Relaxed crystal structures

Hf3H8 (R-3m), relaxed in r2SCAN:
{"group": "R-3m", "cell": {"a": 3.353, "c": 25.7}, "sites": [["Hf", "3a", 0, 0, 0], ["Hf", "6c", 0, 0, 0.2262], ["H", "6c", 0, 0, 0.0755], ["H", "6c", 0, 0, 0.1465], ["H", "6c", 0, 0, 0.3071], ["H", "6c", 0, 0, 0.4517]]}

HfRuP (P-62m), relaxed in PBEsol:
{"group": "P-62m", "cell": {"a": 6.369, "c": 3.752}, "sites": [["Hf", "3g", 0.5838, 0, 0.5], ["Ru", "3f", 0.2456, 0, 0], ["P", "1b", 0, 0, 0.5], ["P", "2c", "1/3", "2/3", 0]]}

HfRhSi (P-62m), relaxed in PBEsol:
{"group": "P-62m", "cell": {"a": 6.422, "c": 3.873}, "sites": [["Hf", "3g", 0.574, 0, 0.5], ["Rh", "3f", 0.2473, 0, 0], ["Si", "1b", 0, 0, 0.5], ["Si", "2c", "1/3", "2/3", 0]]}

Hf3Ru3As2P (P-62m), relaxed in r2SCAN:
{"group": "P-62m", "cell": {"a": 6.546, "c": 3.785}, "sites": [["Hf", "3g", 0.5914, 0, 0.5], ["Ru", "3f", 0.2393, 0, 0], ["P", "1b", 0, 0, 0.5], ["As", "2c", "1/3", "2/3", 0]]}

HfRuP (P4/nmm), relaxed in r2SCAN:
{"group": "P4/nmm", "origin": 2, "cell": {"a": 3.806, "c": 6.361}, "sites": [["Hf", "2c", 0.25, 0.25, 0.6666], ["Ru", "2a", 0.75, 0.25, 0], ["P", "2c", 0.25, 0.25, 0.2426]]}
